Relaxed structures from a DFT study of atomic O adsorbed on α-quartz SiO2(0001) with 9.7 geminal silanols per nm²

They can include metastable forms and reference structures, such as a clean host or a free molecule. Learned potentials proposed many of the starting structures, and made any amorphous part.

A slab (H28O85Si35), relaxed in r2SCAN+rVV10 with the first 56 atoms held:
148
Lattice="12.8783 0 0 -6.4392 11.153 0 0 0 26" pbc="T T F"
O 4.898 0.035 5
H 0.004 0.703 5.009
O 0.299 1.628 5
H 8.283 2.296 5.009
O 8.578 3.221 5
H 3.683 3.89 5.009
O 3.978 4.815 5
H -0.916 5.483 5.009
O -0.621 6.408 5
H 7.363 7.076 5.009
O 7.658 8.001 5
H 2.764 8.669 5.009
O 3.058 9.595 5
H -1.836 10.263 5.009
H 6.634 0.006 5.192
H 2.035 1.599 5.192
H 10.314 3.192 5.192
H 5.714 4.786 5.192
H 1.115 6.379 5.192
H -3.485 7.972 5.192
H 4.794 9.565 5.192
O 7.541 0.274 5.441
O 2.942 1.867 5.441
O -1.658 3.46 5.441
O 6.621 5.053 5.441
O 2.022 6.647 5.441
O -2.578 8.24 5.441
O 5.701 9.833 5.441
Si 4.106 0.968 6.098
Si -0.493 2.562 6.098
Si 7.786 4.155 6.098
Si 3.187 5.748 6.098
Si -1.413 7.341 6.098
Si 6.866 8.935 6.098
Si 2.267 10.528 6.098
O 9.677 0.513 6.697
O 5.077 2.107 6.697
O 0.478 3.7 6.697
O 8.757 5.293 6.697
O 4.157 6.887 6.697
O -0.442 8.48 6.697
O -5.042 10.073 6.697
O -0.869 1.538 7.291
O 7.41 3.131 7.291
O 2.81 4.724 7.291
O -1.789 6.317 7.291
O 6.49 7.911 7.291
O 1.891 9.504 7.291
O -2.709 11.097 7.291
Si 10.744 0.739 7.89
Si 6.144 2.333 7.89
Si 1.545 3.926 7.89
Si -3.054 5.519 7.89
Si 5.224 7.113 7.89
Si 0.625 8.706 7.89
Si -3.974 10.299 7.89
O 6.73 0.921 8.404
O 2.018 2.519 8.534
O 10.286 4.105 8.504
O 5.668 5.68 8.482
O 1.081 7.293 8.512
O -3.503 8.881 8.477
O 4.782 10.477 8.496
O 10.05 1.573 9.086
O 5.467 3.144 9.109
O 0.847 4.765 9.082
O 9.135 6.373 9.09
O 4.554 7.951 9.099
O -0.054 9.551 9.081
O -4.667 11.131 9.092
Si -0.053 11.066 9.61
Si 1.715 1.46 9.723
Si 9.996 3.06 9.703
Si 5.403 4.648 9.697
Si 0.81 6.245 9.715
Si -3.762 7.868 9.708
Si 4.503 9.444 9.708
O 4.897 0.249 10.113
O 0.252 1.67 10.374
O 8.534 3.26 10.363
O 3.948 4.824 10.376
O -0.632 6.434 10.42
O 7.704 8.144 10.444
O 3.037 9.656 10.362
O 7.447 0.116 10.809
O -1.757 3.279 10.842
O 6.545 4.905 10.81
O 1.957 6.457 10.833
O -2.589 8.111 10.789
O 5.628 9.677 10.845
O 2.821 1.626 10.901
Si 4.224 0.997 11.361
Si -0.459 2.591 11.5
Si 7.832 4.204 11.476
Si 3.24 5.751 11.499
Si -1.34 7.404 11.507
Si 2.316 10.596 11.466
Si 6.927 9.032 11.554
O 9.803 0.563 11.956
O 5.173 2.13 11.996
O 0.602 3.691 12.007
O 8.912 5.288 11.975
O 4.311 6.838 12.008
O -0.252 8.474 12.02
O -5.001 10.169 12.196
O -2.307 10.899 12.442
O -0.905 1.752 12.81
O 7.355 3.381 12.783
O 2.779 4.907 12.802
O -1.864 6.62 12.82
O 6.453 8.13 12.811
O 1.887 9.78 12.792
Si 10.681 0.897 13.275
Si 6.111 2.468 13.276
Si 1.475 4.093 13.311
Si -3.082 5.662 13.283
Si 5.205 7.23 13.301
Si 0.658 8.858 13.302
O 3.341 0.412 13.511
Si -4.312 10.425 13.655
O 6.866 1.216 13.962
O -2.294 4.425 13.97
O 5.942 5.99 14.037
O 1.422 7.622 14.013
O 4.89 10.772 14.024
H 6.467 0.346 14.169
O 2.105 2.866 14.151
H 10.174 3.56 14.177
H -0.398 4.893 14.239
O 0.557 5.09 14.226
H 5.53 5.122 14.219
H 0.997 6.753 14.188
H 4.492 9.886 14.162
H 8.818 1.633 14.271
O 9.771 1.833 14.259
O 5.205 3.36 14.304
H 7.873 6.262 14.281
O 8.824 6.479 14.308
H 3.309 7.924 14.279
O 4.262 8.138 14.281
H -3.866 8.232 14.299
O -3.538 9.152 14.261
H -1.209 9.582 14.32
O -0.253 9.742 14.334
H 1.618 2.063 14.389
H 4.262 3.132 14.351
H -6.284 11.043 14.516
O 1.111 0.058 14.641

A slab (H28O85Si35), relaxed in r2SCAN+rVV10 with the first 56 atoms held:
148
Lattice="12.8783 0 0 -6.4392 11.153 0 0 0 26" pbc="T T F"
O 4.898 0.035 5
H 0.004 0.703 5.009
O 0.299 1.628 5
H 8.283 2.296 5.009
O 8.578 3.221 5
H 3.683 3.89 5.009
O 3.978 4.815 5
H -0.916 5.483 5.009
O -0.621 6.408 5
H 7.363 7.076 5.009
O 7.658 8.001 5
H 2.764 8.669 5.009
O 3.058 9.595 5
H -1.836 10.263 5.009
H 6.634 0.006 5.192
H 2.035 1.599 5.192
H 10.314 3.192 5.192
H 5.714 4.786 5.192
H 1.115 6.379 5.192
H -3.485 7.972 5.192
H 4.794 9.565 5.192
O 7.541 0.274 5.441
O 2.942 1.867 5.441
O -1.658 3.46 5.441
O 6.621 5.053 5.441
O 2.022 6.647 5.441
O -2.578 8.24 5.441
O 5.701 9.833 5.441
Si 4.106 0.968 6.098
Si -0.493 2.562 6.098
Si 7.786 4.155 6.098
Si 3.187 5.748 6.098
Si -1.413 7.341 6.098
Si 6.866 8.935 6.098
Si 2.267 10.528 6.098
O 9.677 0.513 6.697
O 5.077 2.107 6.697
O 0.478 3.7 6.697
O 8.757 5.293 6.697
O 4.157 6.887 6.697
O -0.442 8.48 6.697
O -5.042 10.073 6.697
O -0.869 1.538 7.291
O 7.41 3.131 7.291
O 2.81 4.724 7.291
O -1.789 6.317 7.291
O 6.49 7.911 7.291
O 1.891 9.504 7.291
O -2.709 11.097 7.291
Si 10.744 0.739 7.89
Si 6.144 2.333 7.89
Si 1.545 3.926 7.89
Si -3.054 5.519 7.89
Si 5.224 7.113 7.89
Si 0.625 8.706 7.89
Si -3.974 10.299 7.89
O -3.42 8.882 8.42
O 6.611 0.92 8.506
O 2.005 2.496 8.477
O 10.284 4.104 8.502
O 5.7 5.697 8.482
O 1.098 7.289 8.495
O 4.779 10.482 8.521
O 10.049 1.575 9.083
O 5.451 3.183 9.087
O 0.87 4.761 9.098
O 9.135 6.364 9.081
O 4.543 7.947 9.098
O -0.066 9.542 9.086
O -4.649 11.112 9.109
Si -3.743 7.872 9.631
Si 1.731 1.466 9.692
Si 10.006 3.06 9.705
Si 5.428 4.676 9.705
Si 0.818 6.255 9.706
Si 4.468 9.434 9.715
Si -0.116 11.029 9.706
O 7.662 8.205 10.195
O 0.267 1.653 10.345
O 4.859 0.078 10.362
O 8.556 3.253 10.388
O 3.998 4.939 10.409
O -0.647 6.464 10.361
O 3.005 9.638 10.361
O 7.445 0.091 10.849
O 2.867 1.714 10.815
O -1.729 3.281 10.825
O 6.585 4.906 10.806
O 1.943 6.489 10.843
O -2.666 8.083 10.81
O 5.569 9.634 10.899
Si 6.969 9.024 11.385
Si 4.159 1.018 11.478
Si -0.437 2.575 11.475
Si 7.854 4.204 11.497
Si 3.238 5.822 11.535
Si -1.363 7.401 11.47
Si 2.304 10.549 11.504
O 9.816 0.486 12.007
O 5.239 2.099 11.985
O 0.638 3.653 11.99
O 8.942 5.28 11.999
O -0.316 8.52 11.959
O -4.984 10.176 12.02
O 4.221 6.927 12.183
O 6.82 7.848 12.541
O 3.691 0.187 12.784
O -0.886 1.72 12.769
O 7.375 3.384 12.803
O 2.774 4.921 12.794
O -1.801 6.58 12.789
O 1.87 9.681 12.796
Si 10.709 0.885 13.301
Si 6.161 2.428 13.28
Si 1.529 4.026 13.294
Si -3.035 5.66 13.291
Si 0.578 8.835 13.274
Si -3.997 10.447 13.287
O 5.915 8.368 13.592
Si 4.888 7.037 13.673
H 5.093 9.963 13.778
O 6.951 1.179 13.934
O -3.271 9.157 13.926
O 2.282 2.794 14.023
O -2.273 4.425 14.005
O 1.202 7.54 14.007
O 5.9 5.843 14.071
H 0.786 6.663 14.144
H -3.682 8.292 14.134
H 6.533 0.324 14.166
H 1.881 1.93 14.24
H 10.193 3.553 14.189
O 4.839 10.81 14.178
H 8.873 1.638 14.311
O 9.819 1.864 14.257
H 4.264 3.069 14.31
O 5.223 3.233 14.348
H -0.376 4.708 14.267
O 0.577 4.919 14.278
H 5.569 4.947 14.289
H 7.953 6.361 14.268
O 8.909 6.541 14.303
H -1.275 9.58 14.278
O -0.322 9.774 14.266
O 1.589 0.185 14.363
H -5.793 11.143 14.466
H 2.881 7.509 14.566
O 3.82 7.386 14.809
